Relaxed point defects in HgZn3O4 (Pmn21)

Each is one defect in a periodic cell, named by the atoms that it adds and removes. Nearby atoms may have rearranged, and its site needn't be the most stable one. Unless it was free, the lattice is the bulk crystal's, which may come from another functional.

In in place of one Hg atom (Hg7InO32Zn24, charge +1), relaxed in r2SCAN:
64
Lattice="6.6775 5.7771 -5.4115 6.6775 -5.7771 -5.4115 -6.6775 5.7771 -5.4115" pbc="T T T"
O 5.17 3.766 -14.295
O 8.188 3.766 -14.295
Zn 6.679 4.774 -13.559
Hg 3.339 4.836 -13.521
O 4.831 2.049 -11.6
O 8.526 2.048 -11.6
O 6.68 4.643 -11.597
O 1.812 7.817 -11.595
O 1.731 1.944 -11.521
O 3.327 4.866 -11.228
Zn 3.373 1.02 -10.821
Hg 6.678 0.96 -10.832
Zn 9.985 1.02 -10.821
Zn 1.684 3.845 -10.83
Zn 5.014 3.861 -10.847
Zn 8.344 3.86 -10.846
Hg 0 6.689 -10.82
Zn 3.335 6.814 -10.849
Zn 1.696 9.61 -10.83
O 5.163 -2.034 -8.884
O 8.195 -2.034 -8.884
O 3.338 1.197 -8.865
O 10.022 1.197 -8.864
O -1.499 3.744 -8.882
O 1.503 3.744 -8.882
O 5.174 3.763 -8.884
O 8.185 3.763 -8.883
O 3.339 6.975 -8.873
O 0.002 0.91 -8.807
O 6.679 0.905 -8.536
O 0.002 6.682 -8.528
Zn -1.644 1.929 -8.151
Zn 1.648 1.929 -8.151
Zn 6.678 -1.029 -8.143
Hg 3.341 -0.941 -8.108
Zn 5.022 1.94 -8.146
Zn 8.337 1.939 -8.146
Zn 0.002 4.749 -8.113
Zn 6.679 4.729 -8.117
Hg -3.323 4.827 -8.119
Hg 3.326 4.827 -8.119
Zn -1.649 7.723 -8.147
Zn 1.654 7.723 -8.148
O 6.679 -1.23 -6.176
O -1.796 1.994 -6.198
O 1.798 1.994 -6.198
O 4.867 2.04 -6.184
O 0.002 4.588 -6.15
O 4.951 -3.834 -6.11
O 6.679 4.725 -6.096
O 3.353 -0.912 -5.816
O -3.334 4.869 -5.825
O 3.337 4.87 -5.825
In 6.679 -4.823 -5.515
Zn 4.996 -1.933 -5.418
Zn 3.345 1.037 -5.437
Zn -1.675 3.821 -5.437
Zn 1.679 3.821 -5.437
Zn 4.984 3.833 -5.419
Hg 0.001 0.963 -5.288
O 3.343 1.198 -3.461
O 0.003 0.916 -2.979
Zn -1.691 1.953 -2.718
Zn 1.696 1.954 -2.718
